Relaxed structures: Pm-3m KMgF3(110) on P-4m2 Ga2AsP(100) [zincblende (110)]

1 cell of KMgF3(110) on 1 of Ga2AsP(100), with [001] along [010]; the film is strained by −0.4% and −1.0% in the plane and +0.6% along its normal. The learned potential PET-MAD placed the film on the substrate, for up to three pairs of terminations. DFT then relaxed up to 6 Å on each side of the interface, with the rest of the substrate held and the rest of the film rigid, and the same atoms of each slab alone.

The interface (6 As, 21 F, 12 Ga, 7 K, 7 Mg and 6 P atoms), relaxed in r2SCAN+rVV10:
59
Lattice="3.9122 0 0 0 5.5611 0 0 0 56" pbc="T T F"
As 0 0.17 6.572
Ga 1.956 4.547 7.308
Ga 0.007 1.435 8.694
P 1.962 2.784 8.841
As 0.004 0.038 10.734
Ga 1.96 4.15 10.792
Ga 0 1.439 12.719
P 1.956 2.781 12.719
As 0 0 14.675
Ga 1.956 4.122 14.675
Ga 0 1.439 16.631
P 1.956 2.781 16.631
As 0 0 18.587
Ga 1.956 4.122 18.587
Ga 0 1.439 20.544
P 1.956 2.781 20.544
As 0 0 22.5
Ga 1.956 4.122 22.5
Ga 3.912 1.437 24.457
P 1.956 2.783 24.457
Ga 1.955 4.098 26.44
As 3.911 5.535 26.411
Ga 0 1.632 28.149
P 1.956 2.9 28.462
F 0.005 0.645 29.947
K 1.963 4.817 31.112
Mg 0.007 1.909 31.399
F 1.964 1.978 31.478
F 0.007 3.458 32.555
F 0.008 0.59 32.793
Mg 0.007 4.701 34.106
F 1.964 4.682 34.125
K 1.964 1.92 34.157
F 0.007 3.275 35.488
F 0.007 0.5 35.552
Mg 0.007 1.911 36.938
F 1.964 1.911 36.938
K 1.964 4.692 36.938
F 0.007 0.521 38.342
F 0.007 3.302 38.342
K 1.964 1.911 39.747
Mg 0.007 4.692 39.747
F 1.964 4.692 39.747
F 0.007 0.521 41.152
F 0.007 3.302 41.152
Mg 0.007 1.911 42.556
F 1.964 1.911 42.556
K 1.964 4.692 42.556
F 0.007 0.521 43.961
F 0.007 3.302 43.961
K 1.964 1.942 45.345
Mg 0.009 4.699 45.383
F 1.964 4.681 45.372
F 0.006 0.614 46.666
F 0.007 3.413 46.911
Mg 0.008 1.857 48.12
F 1.964 2.145 48.246
K 1.962 4.817 48.39
F 0.005 0.51 49.411

The strained slab of Pm-3m KMgF3(110) alone (21 F, 7 K and 7 Mg atoms), relaxed in r2SCAN+rVV10:
35
Lattice="3.9122 0 0 0 5.5611 0 0 0 33.6" pbc="T T F"
F 0.005 0.459 7.155
K 1.961 4.784 8.151
F 1.962 2.109 8.303
Mg 0.005 1.825 8.419
F 0.005 3.395 9.614
F 0.006 0.607 9.896
K 1.962 1.909 11.195
Mg 0.006 4.67 11.154
F 1.962 4.657 11.165
F 0.006 3.247 12.542
F 0.006 0.464 12.615
Mg 0.007 1.883 13.989
F 1.963 1.883 13.989
K 1.963 4.663 13.989
F 0.007 0.492 15.394
F 0.007 3.273 15.394
K 1.963 1.883 16.799
Mg 0.007 4.663 16.799
F 1.963 4.663 16.799
F 0.007 0.492 18.204
F 0.007 3.273 18.204
Mg 0.007 1.883 19.608
F 1.963 1.883 19.608
K 1.963 4.663 19.608
F 0.007 0.492 21.013
F 0.007 3.273 21.013
K 1.963 1.913 22.397
Mg 0.008 4.67 22.435
F 1.964 4.652 22.424
F 0.005 0.585 23.718
F 0.006 3.384 23.963
Mg 0.007 1.828 25.172
F 1.963 2.116 25.298
K 1.962 4.788 25.442
F 0.004 0.481 26.463

The interface (6 As, 21 F, 12 Ga, 7 K, 7 Mg and 6 P atoms), relaxed in r2SCAN+rVV10:
59
Lattice="3.9122 0 0 0 5.5611 0 0 0 56" pbc="T T F"
P 1.956 2.947 6.636
Ga 3.911 1.808 7.178
Ga 1.962 4.116 8.704
As 0.005 5.553 8.748
Ga 0.002 1.444 10.719
P 1.958 2.796 10.705
As 0 0 12.666
Ga 1.956 4.122 12.666
Ga 0 1.439 14.622
P 1.956 2.781 14.622
As 0 0 16.578
Ga 1.956 4.122 16.578
Ga 0 1.439 18.534
P 1.956 2.781 18.534
As 0 0 20.49
Ga 1.956 4.122 20.49
Ga 0 1.439 22.446
P 1.956 2.781 22.446
As 0 0.011 24.419
Ga 1.956 4.13 24.388
P 1.955 2.758 26.328
Ga 3.911 1.418 26.421
Ga 1.957 4.337 28.046
As 0 0.131 28.478
F 1.984 3.345 29.858
K 0.04 1.998 31.135
Mg 2 4.627 31.307
F 0.044 4.679 31.429
F 1.999 0.6 32.503
F 2 3.3 32.716
Mg 1.999 1.859 34.043
F 0.043 1.843 34.059
K 0.044 4.642 34.087
F 2 0.437 35.428
F 2 3.222 35.485
K 0.043 1.851 36.873
F 0.043 4.632 36.873
Mg 2 4.632 36.873
F 2 0.461 38.278
F 2 3.241 38.278
F 0.043 1.851 39.682
Mg 2 1.851 39.682
K 0.043 4.632 39.682
F 2 0.461 41.087
F 2 3.241 41.087
K 0.043 1.851 42.492
F 0.043 4.632 42.492
Mg 2 4.632 42.492
F 2 0.461 43.896
F 2 3.241 43.896
F 0.044 1.84 45.307
Mg 2.001 1.858 45.319
K 0.043 4.662 45.28
F 1.998 3.334 46.601
F 1.999 0.572 46.846
Mg 2 4.577 48.056
F 0.043 4.865 48.181
K 0.042 1.976 48.325
F 1.997 3.23 49.346
